Relaxed structures from a DFT study of the reaction N-H* + AlMe2(OiPr) → N-AlMe(OiPr)* + CH4 (first ligand exchange) on β-Si3N4(0001) with 6.0 NH2 and 6.0 NH per nm²

They can include metastable forms and reference structures, such as a clean host or a free molecule. Learned potentials proposed many of the starting structures, and made any amorphous part.

A slab (AlC5H58N69OSi45), relaxed in r2SCAN+rVV10 with the first 60 atoms held:
179
Lattice="13.1581 0 0 -6.5791 11.3953 0 0 0 27.5" pbc="T T F"
H 10.907 0.976 6
H 6.859 1.361 6
H 1.971 1.461 6
H 4.328 4.775 6
H 0.28 5.159 6
H 8.55 5.26 6
H -2.251 8.573 6
H 6.859 8.958 6
H 1.971 9.058 6
H 4.546 1.866 6.36
H -0.657 2.727 6.36
H 9.269 3.005 6.359
H -2.033 5.664 6.36
H 5.922 6.525 6.36
H 2.689 6.803 6.359
H 4.546 9.463 6.36
H -0.657 10.323 6.36
H -3.89 10.602 6.359
N 8.772 0 7.197
Si 10.487 0.212 7.197
Si 7.731 1.379 7.197
Si 1.52 2.207 7.197
N -0.203 2.392 7.197
N 4.609 2.426 7.197
N 8.752 2.779 7.197
N 2.193 3.798 7.197
Si 3.908 4.011 7.197
Si 1.152 5.177 7.197
Si 8.099 6.006 7.197
N -1.97 6.225 7.197
N 6.376 6.191 7.197
N 2.173 6.577 7.197
N -4.386 7.597 7.197
Si -2.672 7.809 7.197
Si 7.731 8.975 7.197
Si 1.52 9.804 7.197
N -0.203 9.989 7.197
N 4.609 10.023 7.197
N -4.406 10.375 7.197
N 4.386 0 8.649
N 10.985 1.02 8.649
N 1.97 1.372 8.649
N 6.783 1.406 8.649
Si 5.059 1.591 8.649
Si -1.152 2.42 8.649
Si 9.251 3.586 8.649
N -2.193 3.799 8.649
N 4.406 4.818 8.649
N 0.203 5.205 8.649
N 8.549 5.171 8.649
Si -1.52 5.389 8.649
Si 5.427 6.218 8.649
Si 2.672 7.384 8.649
N 4.386 7.597 8.649
N -2.173 8.617 8.649
N 1.97 8.969 8.649
N 6.782 9.003 8.649
Si 5.059 9.188 8.649
Si -1.152 10.017 8.649
Si -3.908 11.183 8.649
N 8.774 0.002 10.123
Si 10.496 0.2 10.107
Si 7.741 1.388 10.092
Si 1.501 2.21 10.101
N -0.224 2.391 10.099
N 4.616 2.413 10.092
N 8.756 2.795 10.101
N 2.192 3.799 10.128
Si 3.912 4 10.101
Si 1.159 5.19 10.102
Si 8.087 6.006 10.103
N -1.96 6.212 10.097
N 6.362 6.187 10.093
N 2.181 6.591 10.094
N -4.385 7.596 10.125
Si -2.667 7.797 10.102
Si 7.737 8.984 10.101
Si 1.513 9.805 10.102
N -0.216 9.993 10.1
N 4.619 10.01 10.092
N -4.4 10.388 10.093
N 6.79 1.404 11.545
Si 5.068 1.582 11.546
N 4.378 -0.001 11.645
N 10.983 0.996 11.565
N 1.952 1.38 11.554
Si -1.171 2.398 11.564
Si 9.243 3.608 11.562
N 4.417 4.796 11.555
N 0.218 5.216 11.556
N 8.537 5.183 11.561
Si -1.5 5.382 11.556
Si 5.419 6.205 11.554
Si 2.671 7.403 11.554
N 4.39 7.592 11.642
N -2.181 8.604 11.56
N 1.971 8.982 11.551
N 6.797 9.013 11.553
Si 5.076 9.18 11.552
Si -1.167 10.005 11.553
Si -3.92 11.2 11.551
N 10.962 3.797 11.66
N -0.159 2.417 12.942
N 4.554 2.441 12.941
N 8.714 2.742 12.943
N 6.422 6.212 12.937
N -2.005 6.254 12.94
N 2.177 6.524 12.933
N -0.152 10 12.928
N 4.575 10.044 12.928
N -4.415 10.325 12.934
Si 7.755 1.343 12.976
Si 1.532 2.211 13.017
Si 3.898 4.031 13.019
Si 1.149 5.162 13.019
Si 8.114 6.006 13.031
Si -2.69 7.815 13.016
Si 7.713 8.962 13.023
Si 1.544 9.791 13.03
Si 10.492 0.215 13.053
N 2.197 3.796 13.175
N -4.391 7.604 13.177
N 2.193 11.385 13.164
H 4.054 1.817 13.578
H -0.498 3.089 13.63
H -2.433 5.622 13.617
H 2.923 6.493 13.627
H 6.068 6.871 13.63
H 4.221 9.42 13.65
H 9.351 2.825 13.731
H -3.702 10.371 13.655
H -0.7 9.968 13.779
H 6.017 2.15 14.22
N 2.109 1.382 14.425
N 6.728 1.435 14.435
N 4.346 4.921 14.425
N 0.156 5.082 14.426
N 8.691 5.223 14.448
N 6.728 8.899 14.435
N 2.064 8.973 14.441
H 6.191 0.568 14.474
N 10.959 0.948 14.512
N -2.193 8.657 14.464
H 1.722 0.467 14.608
H 11.883 1.339 14.595
H 5.33 5.115 14.553
H -0.532 5.803 14.577
H 1.79 8.016 14.596
H 6.083 9.652 14.624
H 8.435 4.289 14.741
H -1.279 8.413 14.824
H 10.283 1.399 15.121
H 8.8 5.829 15.249
H -2.863 8.576 15.218
H 2.096 1.947 15.264
H 3.943 4.573 15.285
H 0.625 4.823 15.282
H 7.18 8.573 15.277
H 2.079 9.517 15.292
H -2.26 4.15 15.6
O 8.906 2.545 16.039
Al 7.373 1.696 16.295
H -1.575 2.822 16.55
C 10.934 3.702 16.594
H 0.327 10.524 16.571
H 6.036 3.883 16.7
H 4.977 2.489 16.879
H 2.026 10.9 16.882
C 1.001 11.264 17.022
C 5.988 2.86 17.093
C 9.539 3.307 17.053
H 8.954 4.229 17.219
H -1.775 4.42 17.285
H 0.81 11.228 18.1
H 10.141 1.605 18.231
H 6.059 2.94 18.182
C 9.597 2.543 18.37
H 8.595 2.306 18.738
H 10.104 3.129 19.14

A slab (AlC5H58N69OSi45), relaxed in r2SCAN+rVV10 with the first 60 atoms held:
179
Lattice="13.1581 0 0 -6.5791 11.3953 0 0 0 27.5" pbc="T T F"
H 10.907 0.976 6
H 6.859 1.361 6
H 1.971 1.461 6
H 4.328 4.775 6
H 0.28 5.159 6
H 8.55 5.26 6
H -2.251 8.573 6
H 6.859 8.958 6
H 1.971 9.058 6
H 4.546 1.866 6.36
H -0.657 2.727 6.36
H 9.269 3.005 6.359
H -2.033 5.664 6.36
H 5.922 6.525 6.36
H 2.689 6.803 6.359
H 4.546 9.463 6.36
H -0.657 10.323 6.36
H -3.89 10.602 6.359
N 8.772 0 7.197
Si 10.487 0.212 7.197
Si 7.731 1.379 7.197
Si 1.52 2.207 7.197
N -0.203 2.392 7.197
N 4.609 2.426 7.197
N 8.752 2.779 7.197
N 2.193 3.798 7.197
Si 3.908 4.011 7.197
Si 1.152 5.177 7.197
Si 8.099 6.006 7.197
N -1.97 6.225 7.197
N 6.376 6.191 7.197
N 2.173 6.577 7.197
N -4.386 7.597 7.197
Si -2.672 7.809 7.197
Si 7.731 8.975 7.197
Si 1.52 9.804 7.197
N -0.203 9.989 7.197
N 4.609 10.023 7.197
N -4.406 10.375 7.197
N 4.386 0 8.649
N 10.985 1.02 8.649
N 1.97 1.372 8.649
N 6.783 1.406 8.649
Si 5.059 1.591 8.649
Si -1.152 2.42 8.649
Si 9.251 3.586 8.649
N -2.193 3.799 8.649
N 4.406 4.818 8.649
N 0.203 5.205 8.649
N 8.549 5.171 8.649
Si -1.52 5.389 8.649
Si 5.427 6.218 8.649
Si 2.672 7.384 8.649
N 4.386 7.597 8.649
N -2.173 8.617 8.649
N 1.97 8.969 8.649
N 6.782 9.003 8.649
Si 5.059 9.188 8.649
Si -1.152 10.017 8.649
Si -3.908 11.183 8.649
N 8.774 0.002 10.122
Si 10.496 0.2 10.106
Si 7.741 1.388 10.092
Si 1.501 2.21 10.101
N -0.224 2.391 10.099
N 4.616 2.414 10.092
N 8.757 2.795 10.101
N 2.192 3.799 10.128
Si 3.912 4.001 10.101
Si 1.159 5.19 10.102
Si 8.087 6.007 10.104
N -1.96 6.212 10.097
N 6.362 6.187 10.094
N 2.181 6.591 10.095
N -4.385 7.596 10.124
Si -2.667 7.797 10.102
Si 7.738 8.984 10.1
Si 1.513 9.805 10.102
N -0.216 9.993 10.099
N 4.619 10.01 10.093
N -4.401 10.388 10.093
N 6.79 1.404 11.545
Si 5.068 1.583 11.546
N 4.378 -0.001 11.644
N 10.982 0.998 11.563
N 1.952 1.38 11.554
Si -1.171 2.399 11.564
Si 9.243 3.609 11.563
N 4.416 4.796 11.555
N 0.217 5.215 11.556
N 8.539 5.184 11.561
Si -1.501 5.383 11.558
Si 5.42 6.204 11.556
Si 2.671 7.402 11.556
N 4.39 7.592 11.645
N -2.181 8.605 11.559
N 1.972 8.981 11.551
N 6.798 9.012 11.553
Si 5.077 9.18 11.553
Si -1.167 10.006 11.552
Si -3.92 11.2 11.55
N 10.962 3.797 11.66
N -0.161 2.413 12.943
N 4.554 2.441 12.941
N 8.709 2.746 12.945
N 6.424 6.209 12.938
N -2.002 6.256 12.942
N 2.175 6.523 12.935
N -0.153 10 12.927
N 4.578 10.046 12.929
N -4.416 10.327 12.934
Si 10.49 0.215 13.048
Si 7.755 1.344 12.976
Si 1.531 2.21 13.016
Si 3.897 4.031 13.02
Si 1.148 5.16 13.019
Si 8.116 6.004 13.034
Si -2.688 7.816 13.016
Si 7.714 8.962 13.023
Si 1.543 9.791 13.028
N 2.196 3.795 13.174
N -4.389 7.605 13.174
N 2.193 11.386 13.158
H 4.054 1.817 13.579
H -0.493 3.095 13.625
H -2.429 5.625 13.622
H 2.922 6.491 13.627
H 6.069 6.865 13.632
H 9.335 2.846 13.739
H 4.225 9.422 13.651
H -3.703 10.373 13.655
H -0.702 9.967 13.777
H 6.012 2.142 14.218
N 2.108 1.382 14.426
N 6.728 1.433 14.434
N 4.345 4.921 14.426
N 0.155 5.073 14.427
N 6.731 8.898 14.436
N 2.064 8.976 14.441
H 6.195 0.563 14.475
N 10.941 0.944 14.516
N 8.7 5.241 14.457
N -2.193 8.664 14.463
H 1.721 0.467 14.61
H 11.861 1.337 14.623
H 5.328 5.113 14.554
H -0.539 5.788 14.58
H 1.794 8.017 14.596
H 6.085 9.65 14.627
H 8.475 4.315 14.795
H -1.279 8.425 14.827
H 10.241 1.407 15.085
H 8.818 5.871 15.237
H -2.865 8.587 15.215
H 2.092 1.95 15.263
H 3.944 4.566 15.284
H 0.632 4.825 15.282
H 7.181 8.568 15.276
H 2.087 9.519 15.292
H -1.833 3.456 15.722
O 8.865 2.596 16.068
Al 7.355 1.698 16.3
H -2.697 4.747 16.555
H 0.417 10.526 16.621
C 10.886 3.748 16.678
H 5.904 3.799 16.736
H 4.889 2.36 16.755
H 2.118 10.947 16.846
C 1.092 11.285 17.037
C 5.867 2.754 17.064
C 9.81 2.766 17.114
H 10.295 1.795 17.314
H -1.476 3.802 17.424
H 0.952 11.245 18.122
H 5.863 2.769 18.158
H 8.604 4.167 18.226
C 9.14 3.231 18.401
H 8.423 2.492 18.767
H 9.88 3.394 19.188

A slab (AlC5H58N69OSi45), relaxed in r2SCAN+rVV10 with the first 60 atoms held:
179
Lattice="13.1581 0 0 -6.5791 11.3953 0 0 0 27.5" pbc="T T F"
H 10.907 0.976 6
H 6.859 1.361 6
H 1.971 1.461 6
H 4.328 4.775 6
H 0.28 5.159 6
H 8.55 5.26 6
H -2.251 8.573 6
H 6.859 8.958 6
H 1.971 9.058 6
H 4.546 1.866 6.36
H -0.657 2.727 6.36
H 9.269 3.005 6.359
H -2.033 5.664 6.36
H 5.922 6.525 6.36
H 2.689 6.803 6.359
H 4.546 9.463 6.36
H -0.657 10.323 6.36
H -3.89 10.602 6.359
N 8.772 0 7.197
Si 10.487 0.212 7.197
Si 7.731 1.379 7.197
Si 1.52 2.207 7.197
N -0.203 2.392 7.197
N 4.609 2.426 7.197
N 8.752 2.779 7.197
N 2.193 3.798 7.197
Si 3.908 4.011 7.197
Si 1.152 5.177 7.197
Si 8.099 6.006 7.197
N -1.97 6.225 7.197
N 6.376 6.191 7.197
N 2.173 6.577 7.197
N -4.386 7.597 7.197
Si -2.672 7.809 7.197
Si 7.731 8.975 7.197
Si 1.52 9.804 7.197
N -0.203 9.989 7.197
N 4.609 10.023 7.197
N -4.406 10.375 7.197
N 4.386 0 8.649
N 10.985 1.02 8.649
N 1.97 1.372 8.649
N 6.783 1.406 8.649
Si 5.059 1.591 8.649
Si -1.152 2.42 8.649
Si 9.251 3.586 8.649
N -2.193 3.799 8.649
N 4.406 4.818 8.649
N 0.203 5.205 8.649
N 8.549 5.171 8.649
Si -1.52 5.389 8.649
Si 5.427 6.218 8.649
Si 2.672 7.384 8.649
N 4.386 7.597 8.649
N -2.173 8.617 8.649
N 1.97 8.969 8.649
N 6.782 9.003 8.649
Si 5.059 9.188 8.649
Si -1.152 10.017 8.649
Si -3.908 11.183 8.649
N 8.77 0.001 10.123
Si 10.49 0.207 10.102
Si 7.737 1.393 10.106
Si 1.505 2.208 10.102
N -0.22 2.392 10.095
N 4.62 2.409 10.098
N 8.759 2.794 10.094
N 2.193 3.798 10.128
Si 3.914 3.994 10.101
Si 1.158 5.186 10.101
Si 8.088 6.007 10.101
N -1.961 6.214 10.094
N 6.362 6.188 10.093
N 2.181 6.589 10.093
N -4.386 7.597 10.124
Si -2.667 7.798 10.102
Si 7.739 8.986 10.102
Si 1.508 9.809 10.093
N -0.219 9.984 10.1
N 4.612 10.011 10.1
N -4.4 10.39 10.096
Si 2.676 7.396 11.546
N 1.972 8.977 11.545
N 10.973 1.016 11.552
N 1.955 1.379 11.556
N 6.802 1.415 11.562
Si 5.086 1.584 11.563
Si -1.167 2.411 11.557
Si 9.247 3.603 11.556
N -2.192 3.805 11.649
N 4.408 4.799 11.554
N 0.217 5.225 11.556
N 8.534 5.179 11.554
Si -1.504 5.391 11.557
Si 5.419 6.199 11.551
N 4.391 7.59 11.645
N -2.181 8.602 11.557
N 6.796 9.003 11.559
Si 5.076 9.181 11.553
Si -1.166 9.998 11.561
Si -3.91 11.202 11.556
N -2.19 11.392 11.659
N -0.156 2.421 12.935
N 4.566 2.452 12.941
N 8.743 2.738 12.932
N 6.423 6.206 12.934
N -2.008 6.261 12.94
N 2.188 6.523 12.942
N -0.151 9.964 12.94
N 4.575 10.062 12.929
N -4.417 10.334 12.94
Si 10.486 0.24 13.029
Si 7.722 1.376 13.049
Si 1.539 2.213 13.019
Si 3.9 4.02 13.017
Si 1.14 5.16 13.02
Si 8.12 5.999 13.023
Si -2.681 7.829 13.03
Si 7.734 8.959 13.014
Si 1.539 9.84 12.978
N 8.78 0.004 13.161
N 2.194 3.804 13.175
N 8.767 7.591 13.173
H 4.148 1.823 13.626
H -0.5 3.086 13.627
H -2.403 5.626 13.633
H 2.978 6.404 13.58
H -3.654 10.279 13.616
H 9.462 2.741 13.653
H 6.025 6.797 13.657
H -0.551 10.444 13.74
H 4.888 9.609 13.779
H 1.719 7.94 14.237
N 10.934 1.101 14.439
N 2.111 1.393 14.429
N 4.33 4.934 14.425
N 0.148 5.102 14.429
N 8.668 5.181 14.436
N -2.308 8.73 14.444
N 1.977 8.915 14.444
N 6.848 1.392 14.507
H 2.998 8.889 14.481
N 6.757 8.969 14.464
H 1.823 0.436 14.572
H 11.899 1.349 14.588
H 6.039 1.984 14.605
H 8.339 4.245 14.628
H 5.316 5.052 14.611
H -0.512 5.856 14.558
H -1.379 8.96 14.775
H 6.526 9.884 14.83
H 6.806 0.562 15.088
H 7.155 8.419 15.214
H -2.922 8.543 15.223
H 10.459 0.844 15.293
H 2.055 1.929 15.284
H 3.844 4.641 15.263
H 0.657 4.932 15.286
H 8.728 5.736 15.277
O -0.12 10.135 16.019
Al 1.427 9.34 16.309
H -1.956 10.938 16.334
H 3.822 10.336 16.658
H 9.166 0.204 16.777
H 2.175 6.919 16.834
H 0.416 6.996 16.785
C -1.106 10.576 16.934
C 2.811 10.556 17.025
C 1.311 7.536 17.113
H 6.351 1.154 17.169
H -1.888 8.57 17.22
C 5.985 0.334 17.789
C -1.594 9.434 17.819
H 2.872 10.506 18.117
H 1.286 7.549 18.208
H 5.193 0.716 18.438
H -2.447 9.75 18.424
H 0.232 11.392 18.422
H -0.799 9.11 18.495

A slab (AlC5H58N69OSi45), relaxed in r2SCAN+rVV10 with the first 60 atoms held:
179
Lattice="13.1581 0 0 -6.5791 11.3953 0 0 0 27.5" pbc="T T F"
H 10.907 0.976 6
H 6.859 1.361 6
H 1.971 1.461 6
H 4.328 4.775 6
H 0.28 5.159 6
H 8.55 5.26 6
H -2.251 8.573 6
H 6.859 8.958 6
H 1.971 9.058 6
H 4.546 1.866 6.36
H -0.657 2.727 6.36
H 9.268 3.005 6.359
H -2.033 5.664 6.36
H 5.922 6.525 6.36
H 2.69 6.803 6.359
H 4.546 9.463 6.36
H -0.657 10.323 6.36
H -3.89 10.602 6.359
N 8.772 0 7.197
Si 10.487 0.212 7.197
Si 7.731 1.378 7.197
Si 1.52 2.207 7.197
N -0.203 2.392 7.197
N 4.609 2.426 7.197
N 8.752 2.779 7.197
N 2.193 3.798 7.197
Si 3.908 4.011 7.197
Si 1.152 5.177 7.197
Si 8.099 6.006 7.197
N -1.97 6.225 7.197
N 6.376 6.19 7.197
N 2.173 6.577 7.197
N -4.386 7.597 7.197
Si -2.672 7.809 7.197
Si 7.731 8.975 7.197
Si 1.52 9.804 7.197
N -0.203 9.989 7.197
N 4.609 10.023 7.197
N -4.406 10.375 7.197
N 4.386 0 8.649
N 10.985 1.02 8.649
N 1.97 1.372 8.649
N 6.782 1.406 8.649
Si 5.059 1.591 8.649
Si -1.152 2.42 8.649
Si 9.251 3.586 8.649
N -2.193 3.798 8.649
N 4.406 4.818 8.649
N 0.203 5.205 8.649
N 8.549 5.171 8.649
Si -1.52 5.39 8.649
Si 5.427 6.218 8.649
Si 2.672 7.384 8.649
N 4.386 7.597 8.649
N -2.173 8.617 8.649
N 1.97 8.969 8.649
N 6.782 9.003 8.649
Si 5.059 9.188 8.649
Si -1.152 10.017 8.649
Si -3.908 11.183 8.649
Si 10.489 0.199 10.093
Si 7.734 1.384 10.102
Si 1.508 2.209 10.101
N -0.218 2.393 10.092
N 4.617 2.413 10.095
N 8.762 2.788 10.1
N 2.194 3.799 10.129
Si 3.915 3.998 10.102
Si 1.163 5.192 10.101
Si 8.085 6.008 10.102
N -1.962 6.214 10.093
N 6.359 6.188 10.097
N 2.183 6.595 10.099
N -4.387 7.597 10.126
Si -2.668 7.799 10.101
Si 7.737 8.986 10.104
Si 1.504 9.802 10.108
N -0.22 9.987 10.093
N 4.621 10.012 10.101
N -4.402 10.389 10.094
N 2.194 11.393 10.123
N 10.979 1.015 11.546
Si -1.164 2.417 11.546
N 1.945 1.374 11.555
N 6.792 1.399 11.552
Si 5.075 1.582 11.555
Si 9.248 3.605 11.553
N -2.19 3.806 11.645
N 4.408 4.8 11.557
N 0.219 5.217 11.554
N 8.542 5.184 11.56
Si -1.499 5.392 11.551
Si 5.411 6.205 11.557
Si 2.663 7.412 11.565
N -2.173 8.599 11.553
N 1.951 8.982 11.565
N 6.799 9.007 11.561
Si 5.081 9.184 11.563
Si -1.167 10.006 11.553
Si -3.916 11.197 11.555
N -2.2 11.394 11.643
N 4.386 7.601 11.66
N -0.163 2.433 12.942
N 4.56 2.45 12.933
N 8.736 2.729 12.929
N 6.418 6.205 12.941
N -2.009 6.257 12.934
N 2.173 6.526 12.942
N -0.168 10.007 12.929
N 4.596 10.075 12.943
N -4.411 10.324 12.938
Si 10.443 0.21 12.977
Si 7.706 1.365 13.03
Si 1.542 2.206 13.02
Si 3.895 4.021 13.019
Si 1.149 5.165 13.017
Si 8.112 6.019 13.016
Si -2.675 7.832 13.024
Si 7.722 8.962 13.031
Si 1.52 9.799 13.054
N 8.763 0.005 13.165
N 2.188 3.796 13.175
N -4.378 7.597 13.177
H 4.159 1.819 13.626
H -0.454 3.178 13.579
H 2.924 6.483 13.63
H 6.085 6.892 13.618
H -3.663 10.301 13.63
H -2.324 5.617 13.656
H 4.348 9.481 13.73
H -0.533 10.624 13.651
H 8.979 3.221 13.78
H 12.01 1.315 14.219
N 11.036 1.054 14.436
N 6.738 1.326 14.442
N 2.088 1.372 14.426
N 4.323 4.92 14.426
N 0.142 5.081 14.425
N -2.237 8.715 14.436
N 6.755 8.853 14.448
H 10.551 1.951 14.474
N 8.594 5.167 14.465
N 1.925 9.028 14.511
H 1.767 0.423 14.551
H 6.043 2.04 14.592
H 5.292 5.154 14.577
H -0.455 5.875 14.609
H 1.805 8.032 14.596
H -1.262 8.896 14.626
H 6.073 9.541 14.74
H 7.922 4.501 14.827
H 2.65 9.391 15.123
H 8.862 5.788 15.216
H 7.228 8.46 15.249
H 7.201 1.045 15.295
H 1.982 1.894 15.286
H 3.867 4.64 15.283
H 0.641 4.812 15.263
H -2.745 8.485 15.278
H 4.69 7.47 15.615
O 4.345 10.009 16.045
Al 10.944 0.366 16.296
H 8.955 2.052 16.602
H 3.214 7.58 16.587
C 4.303 7.678 16.613
H 0.346 0.448 16.714
H 8.425 0.383 16.851
H -0.34 2.063 16.856
C 9.251 1.083 17.025
C -0.52 1.006 17.091
C 4.694 9.08 17.056
H 5.789 9.106 17.198
H 4.695 6.928 17.305
H 9.304 1.229 18.109
H -0.491 0.927 18.182
H 2.953 9.448 18.273
C 4.039 9.432 18.387
H 4.362 10.414 18.741
H 4.299 8.699 19.155

A slab (AlC4H54N69OSi45), relaxed in r2SCAN+rVV10 with the first 60 atoms held:
174
Lattice="13.1581 0 0 -6.5791 11.3953 0 0 0 27.5" pbc="T T F"
H 10.907 0.976 6
H 6.859 1.361 6
H 1.971 1.461 6
H 4.328 4.775 6
H 0.28 5.159 6
H 8.55 5.26 6
H -2.251 8.573 6
H 6.859 8.958 6
H 1.971 9.058 6
H 4.546 1.866 6.36
H -0.657 2.727 6.36
H 9.269 3.005 6.359
H -2.033 5.664 6.36
H 5.922 6.525 6.36
H 2.689 6.803 6.359
H 4.546 9.463 6.36
H -0.657 10.323 6.36
H -3.89 10.602 6.359
N 8.772 0 7.197
Si 10.487 0.212 7.197
Si 7.731 1.379 7.197
Si 1.52 2.207 7.197
N -0.203 2.392 7.197
N 4.609 2.426 7.197
N 8.752 2.779 7.197
N 2.193 3.798 7.197
Si 3.908 4.011 7.197
Si 1.152 5.177 7.197
Si 8.099 6.006 7.197
N -1.97 6.225 7.197
N 6.376 6.191 7.197
N 2.173 6.577 7.197
N -4.386 7.597 7.197
Si -2.672 7.809 7.197
Si 7.731 8.975 7.197
Si 1.52 9.804 7.197
N -0.203 9.989 7.197
N 4.609 10.023 7.197
N -4.406 10.375 7.197
N 4.386 0 8.649
N 10.985 1.02 8.649
N 1.97 1.372 8.649
N 6.783 1.406 8.649
Si 5.059 1.591 8.649
Si -1.152 2.42 8.649
Si 9.251 3.586 8.649
N -2.193 3.799 8.649
N 4.406 4.818 8.649
N 0.203 5.205 8.649
N 8.549 5.171 8.649
Si -1.52 5.389 8.649
Si 5.427 6.218 8.649
Si 2.672 7.384 8.649
N 4.386 7.597 8.649
N -2.173 8.617 8.649
N 1.97 8.969 8.649
N 6.782 9.003 8.649
Si 5.059 9.188 8.649
Si -1.152 10.017 8.649
Si -3.908 11.183 8.649
N 8.774 0.002 10.123
Si 10.497 0.2 10.097
Si 7.742 1.393 10.099
Si 1.508 2.208 10.099
N -0.215 2.4 10.088
N 4.615 2.407 10.092
N 8.756 2.801 10.096
N 2.192 3.798 10.124
Si 3.914 3.998 10.103
Si 1.157 5.186 10.101
Si 8.085 6.01 10.102
N -1.963 6.216 10.094
N 6.361 6.195 10.099
N 2.184 6.586 10.093
N -4.389 7.603 10.14
Si -2.666 7.8 10.105
Si 7.729 8.99 10.106
Si 1.511 9.808 10.092
N -0.216 9.977 10.099
N 4.611 10.006 10.102
N -4.399 10.387 10.097
N 10.994 1.013 11.535
N 1.962 1.372 11.549
N 6.798 1.407 11.549
Si 5.079 1.566 11.543
Si -1.162 2.417 11.546
Si 2.681 7.394 11.544
N 1.975 8.972 11.537
Si 9.245 3.614 11.558
N -2.192 3.808 11.647
N 4.41 4.795 11.556
N 0.218 5.24 11.559
N 8.533 5.192 11.561
Si -1.505 5.396 11.561
Si 5.416 6.201 11.561
N -2.171 8.595 11.568
N 6.78 9.024 11.563
Si 5.049 9.21 11.596
Si -1.145 9.987 11.57
Si -3.906 11.196 11.557
N 4.39 7.596 11.658
N -2.182 11.372 11.655
N -0.135 2.446 12.911
N 4.568 2.415 12.918
N 8.745 2.742 12.939
N 6.421 6.23 12.942
N -2.033 6.258 12.945
N 2.19 6.53 12.943
N -4.416 10.332 12.95
Si 10.51 0.224 13.004
Si 7.727 1.375 13.012
Si 1.555 2.22 13.008
Si 3.916 3.982 13.022
Si 1.156 5.161 13.016
Si 8.108 6.011 13.032
Si -2.697 7.829 13.032
Si 7.707 8.976 13.01
Si 1.592 9.834 12.977
N -0.116 9.987 12.955
N 4.541 10.029 12.994
N 2.205 3.809 13.144
N 8.792 0.023 13.167
N 8.745 7.614 13.22
H 4.164 1.791 13.613
H 9.533 2.641 13.585
H -0.465 3.133 13.588
H -2.45 5.616 13.619
H 2.923 6.552 13.647
H -3.648 10.267 13.619
H -0.441 10.694 13.618
H 5.939 6.612 13.755
N 10.937 1.251 14.326
N 6.731 1.27 14.423
N 2.123 1.422 14.423
H 11.915 1.496 14.398
N 0.163 5.091 14.425
N 8.697 5.171 14.416
H 1.892 8.014 14.433
N -2.257 8.745 14.43
N 2.226 8.974 14.399
H 8.44 4.201 14.532
N 4.499 4.589 14.51
H 5.513 4.558 14.514
N 6.673 9.156 14.475
H 1.873 0.469 14.625
H 6.037 1.99 14.572
H -0.515 5.825 14.565
H -1.278 8.957 14.558
Al 4.419 9.118 14.634
H 6.734 10.139 14.738
H 4.257 5.536 14.79
H 10.581 0.962 15.223
O 4.554 7.408 15.164
H 7.08 8.63 15.244
H 1.912 9.445 15.243
H 7.245 1.08 15.273
H 2.224 1.991 15.25
H 0.654 4.863 15.279
H 8.694 5.674 15.289
H -2.688 8.439 15.291
H 6.91 6.558 16.06
H 3.337 10.944 16.154
C 4.175 10.247 16.275
H 5.83 5.22 16.471
C 4.899 7.196 16.535
H 5.03 10.848 16.605
C 6.085 6.253 16.706
H 3.347 5.743 16.882
H 5.209 8.15 16.979
H 3.891 9.63 17.134
H 2.86 7.417 17.211
C 3.678 6.699 17.296
H 6.433 6.288 17.742
H 3.902 6.555 18.356
